Relaxed structures from a DFT study of atomic Cl adsorbed on bare Co(0001)

They can include metastable forms and reference structures, such as a clean host or a free molecule. Learned potentials proposed many of the starting structures, and made any amorphous part.

A slab (ClCo64, net moment 115.4 μB), relaxed in r2SCAN+rVV10 with the first 32 atoms held:
65
Lattice="9.8533 0 0 -4.9267 8.5332 0 0 0 23" pbc="T T F"
Co 0 1.422 5
Co 2.463 1.422 5
Co 4.927 1.422 5
Co 7.39 1.422 5
Co -1.232 3.555 5
Co 1.232 3.555 5
Co 3.695 3.555 5
Co 6.158 3.555 5
Co -2.463 5.689 5
Co 0 5.689 5
Co 2.463 5.689 5
Co 4.927 5.689 5
Co -3.695 7.822 5
Co -1.232 7.822 5
Co 1.232 7.822 5
Co 3.695 7.822 5
Co 1.232 0.711 7.001
Co 3.695 0.711 7.001
Co 6.158 0.711 7.001
Co 8.622 0.711 7.001
Co 0 2.844 7.001
Co 2.463 2.844 7.001
Co 4.927 2.844 7.001
Co 7.39 2.844 7.001
Co -1.232 4.978 7.001
Co 1.232 4.978 7.001
Co 3.695 4.978 7.001
Co 6.158 4.978 7.001
Co -2.463 7.111 7.001
Co 0 7.111 7.001
Co 2.463 7.111 7.001
Co 4.927 7.111 7.001
Co 3.661 7.841 9.049
Co 4.89 1.442 9.057
Co 7.351 1.442 9.056
Co -0.035 1.452 9.067
Co 2.425 1.452 9.069
Co -1.26 3.572 9.066
Co 1.196 3.576 9.108
Co 3.649 3.572 9.068
Co 6.12 3.58 9.05
Co -2.498 5.708 9.057
Co -0.03 5.704 9.067
Co 2.419 5.703 9.067
Co 4.887 5.708 9.057
Co -3.732 7.845 9.057
Co -1.273 7.842 9.05
Co 1.194 7.845 9.055
Co 1.201 0.703 10.976
Co 3.668 0.724 10.974
Co 6.128 0.728 10.985
Co 8.587 0.725 10.975
Co 4.902 2.861 10.974
Co 7.354 2.86 10.974
Co -1.286 5.009 10.974
Co 3.687 5.008 10.975
Co 6.127 4.989 10.983
Co -2.489 7.133 10.984
Co -0.032 7.134 10.973
Co 2.433 7.134 10.975
Co 4.889 7.132 10.983
Co -0.075 2.839 11.056
Co 2.476 2.837 11.06
Co 1.199 5.045 11.057
Cl 1.201 3.576 12.862

A slab (ClCo64, net moment 115.5 μB), relaxed in r2SCAN+rVV10 with the first 32 atoms held:
65
Lattice="9.8533 0 0 -4.9267 8.5332 0 0 0 23" pbc="T T F"
Co 0 1.422 5
Co 2.463 1.422 5
Co 4.927 1.422 5
Co 7.39 1.422 5
Co -1.232 3.555 5
Co 1.232 3.555 5
Co 3.695 3.555 5
Co 6.158 3.555 5
Co -2.463 5.689 5
Co 0 5.689 5
Co 2.463 5.689 5
Co 4.927 5.689 5
Co -3.695 7.822 5
Co -1.232 7.822 5
Co 1.232 7.822 5
Co 3.695 7.822 5
Co 1.232 0.711 7.001
Co 3.695 0.711 7.001
Co 6.158 0.711 7.001
Co 8.622 0.711 7.001
Co 0 2.844 7.001
Co 2.463 2.844 7.001
Co 4.927 2.844 7.001
Co 7.39 2.844 7.001
Co -1.232 4.978 7.001
Co 1.232 4.978 7.001
Co 3.695 4.978 7.001
Co 6.158 4.978 7.001
Co -2.463 7.111 7.001
Co 0 7.111 7.001
Co 2.463 7.111 7.001
Co 4.927 7.111 7.001
Co 1.191 3.577 9.049
Co 3.658 3.577 9.049
Co 4.891 5.711 9.049
Co 3.657 7.847 9.049
Co -0.025 1.437 9.062
Co 2.426 1.441 9.098
Co 4.879 1.438 9.063
Co 7.352 1.449 9.053
Co -1.273 3.576 9.053
Co 6.122 3.577 9.053
Co -2.501 5.723 9.063
Co -0.041 5.711 9.05
Co 2.424 5.712 9.062
Co -3.729 7.846 9.098
Co -1.273 7.846 9.1
Co 1.192 7.848 9.051
Co 6.123 0.734 10.974
Co 8.59 0.734 10.973
Co -0.036 2.861 10.973
Co 2.43 2.906 10.974
Co 4.896 2.86 10.975
Co 7.356 2.865 10.985
Co -1.269 4.997 10.974
Co 1.196 4.995 10.979
Co 3.666 4.995 10.979
Co 6.13 4.997 10.975
Co 0.004 7.109 10.975
Co 2.431 7.134 10.98
Co 4.857 7.11 10.975
Co 1.183 0.74 11.066
Co 3.678 0.74 11.068
Co -2.497 7.113 11.069
Cl 2.427 0.025 12.89

A slab (ClCo64, net moment 104.2 μB), relaxed in rev-vdW-DF2 with the first 32 atoms held:
65
Lattice="9.8918 0 0 -4.9459 8.5665 0 0 0 23.0897" pbc="T T F"
Co 0 1.428 5.019
Co 2.473 1.428 5.019
Co 4.946 1.428 5.019
Co 7.419 1.428 5.019
Co -1.237 3.569 5.019
Co 1.237 3.569 5.019
Co 3.709 3.569 5.019
Co 6.182 3.569 5.019
Co -2.473 5.711 5.019
Co 0 5.711 5.019
Co 2.473 5.711 5.019
Co 4.946 5.711 5.019
Co -3.709 7.853 5.019
Co -1.237 7.853 5.019
Co 1.237 7.853 5.019
Co 3.709 7.853 5.019
Co 1.237 0.714 7.028
Co 3.709 0.714 7.028
Co 6.182 0.714 7.028
Co 8.656 0.714 7.028
Co 0 2.855 7.028
Co 2.473 2.855 7.028
Co 4.946 2.855 7.028
Co 7.419 2.855 7.028
Co -1.237 4.997 7.028
Co 1.237 4.997 7.028
Co 3.709 4.997 7.028
Co 6.182 4.997 7.028
Co -2.473 7.139 7.028
Co 0 7.139 7.028
Co 2.473 7.139 7.028
Co 4.946 7.139 7.028
Co 0.001 1.435 9.074
Co 2.475 1.434 9.073
Co 4.948 1.426 9.066
Co 7.42 1.426 9.066
Co -1.229 3.565 9.075
Co 1.238 3.568 9.098
Co 3.705 3.564 9.073
Co 6.184 3.571 9.062
Co -2.471 5.71 9.066
Co 0.008 5.706 9.075
Co 2.467 5.706 9.074
Co 4.947 5.711 9.064
Co -1.237 7.85 9.062
Co -3.709 7.852 9.064
Co 1.238 7.852 9.066
Co 3.712 7.851 9.06
Co 1.233 0.685 10.998
Co 3.713 0.71 11.004
Co 6.179 0.715 11.011
Co 8.646 0.71 11.004
Co 4.951 2.854 11.004
Co 7.406 2.854 11.004
Co -1.269 5.016 10.999
Co 3.732 5.014 10.998
Co 6.178 4.997 11.01
Co -2.476 7.143 11.01
Co -0.006 7.15 11.004
Co 2.471 7.149 11.004
Co 4.938 7.143 11.009
Co -0.042 2.838 11.063
Co 2.508 2.835 11.064
Co 1.23 5.042 11.063
Cl 1.235 3.569 12.866

A slab (ClCo64, net moment 106.1 μB), relaxed in vdW-DF2 with the first 32 atoms held:
65
Lattice="10.2031 0 0 -5.1016 8.8362 0 0 0 23.8165" pbc="T T F"
Co 0 1.472 5.178
Co 2.55 1.472 5.178
Co 5.102 1.472 5.178
Co 7.652 1.472 5.178
Co -1.276 3.681 5.178
Co 1.276 3.681 5.178
Co 3.826 3.681 5.178
Co 6.377 3.681 5.178
Co -2.55 5.891 5.178
Co 0 5.891 5.178
Co 2.55 5.891 5.178
Co 5.102 5.891 5.178
Co -3.826 8.1 5.178
Co -1.276 8.1 5.178
Co 1.276 8.1 5.178
Co 3.826 8.1 5.178
Co 1.276 0.736 7.25
Co 3.826 0.736 7.25
Co 6.377 0.736 7.25
Co 8.928 0.736 7.25
Co 0 2.945 7.25
Co 2.55 2.945 7.25
Co 5.102 2.945 7.25
Co 7.652 2.945 7.25
Co -1.276 5.155 7.25
Co 1.276 5.155 7.25
Co 3.826 5.155 7.25
Co 6.377 5.155 7.25
Co -2.55 7.363 7.25
Co 0 7.363 7.25
Co 2.55 7.363 7.25
Co 5.102 7.363 7.25
Co 6.388 3.679 9.346
Co 5.111 5.886 9.348
Co -3.817 8.093 9.348
Co -1.268 8.091 9.346
Co 3.837 8.093 9.345
Co 0.011 1.478 9.364
Co 2.562 1.477 9.364
Co 5.113 1.466 9.352
Co 7.661 1.467 9.351
Co -1.256 3.671 9.366
Co 1.287 3.675 9.399
Co 3.828 3.67 9.364
Co -2.54 5.884 9.35
Co 0.019 5.878 9.366
Co 2.551 5.878 9.364
Co 1.285 8.095 9.351
Co 1.286 0.691 11.337
Co 3.844 0.724 11.346
Co 8.93 0.725 11.345
Co 5.121 2.936 11.346
Co 7.651 2.937 11.346
Co -1.303 5.17 11.34
Co 3.87 5.167 11.337
Co 0.006 7.369 11.346
Co 2.562 7.367 11.345
Co 5.104 7.362 11.349
Co 6.387 0.73 11.354
Co -0.042 2.914 11.419
Co 2.612 2.91 11.421
Co 6.385 5.145 11.351
Co 1.282 5.206 11.42
Co -2.539 7.361 11.351
Cl 1.289 3.673 13.329

A slab (ClCo64, net moment 108.6 μB), relaxed in RPBE with the first 32 atoms held:
65
Lattice="10.0524 0 0 -5.0262 8.7056 0 0 0 23.4646" pbc="T T F"
Co 0 1.451 5.101
Co 2.513 1.451 5.101
Co 5.027 1.451 5.101
Co 7.539 1.451 5.101
Co -1.257 3.627 5.101
Co 1.257 3.627 5.101
Co 3.77 3.627 5.101
Co 6.282 3.627 5.101
Co -2.513 5.804 5.101
Co 0 5.804 5.101
Co 2.513 5.804 5.101
Co 5.026 5.804 5.101
Co -3.77 7.98 5.101
Co -1.257 7.98 5.101
Co 1.257 7.98 5.101
Co 3.77 7.98 5.101
Co 1.257 0.725 7.142
Co 3.77 0.725 7.142
Co 6.282 0.725 7.142
Co 8.796 0.725 7.142
Co 0 2.901 7.142
Co 2.513 2.901 7.142
Co 5.027 2.901 7.142
Co 7.539 2.901 7.142
Co -1.257 5.079 7.142
Co 1.257 5.079 7.142
Co 3.77 5.079 7.142
Co 6.282 5.079 7.142
Co -2.513 7.255 7.142
Co 0 7.255 7.142
Co 2.513 7.255 7.142
Co 5.027 7.255 7.142
Co 5.03 1.449 9.22
Co 7.541 1.449 9.219
Co 0.004 1.459 9.23
Co 2.517 1.458 9.23
Co -1.246 3.622 9.231
Co 3.766 3.621 9.23
Co 6.286 3.628 9.214
Co -2.509 5.801 9.219
Co 0.01 5.797 9.231
Co 2.508 5.796 9.23
Co 5.029 5.802 9.217
Co -3.767 7.979 9.217
Co -1.255 7.976 9.215
Co 1.259 7.979 9.219
Co 3.774 7.977 9.213
Co 1.261 3.625 9.257
Co 1.26 0.693 11.176
Co 3.779 0.719 11.181
Co 6.286 0.724 11.188
Co 8.793 0.72 11.18
Co 5.037 2.897 11.181
Co 7.533 2.897 11.181
Co -1.283 5.094 11.178
Co 3.8 5.091 11.176
Co 6.284 5.074 11.187
Co -2.509 7.256 11.187
Co 0.001 7.262 11.181
Co 2.516 7.26 11.181
Co 5.024 7.256 11.185
Co -0.036 2.881 11.25
Co 2.553 2.879 11.253
Co 1.257 5.12 11.25
Cl 1.259 3.626 13.1
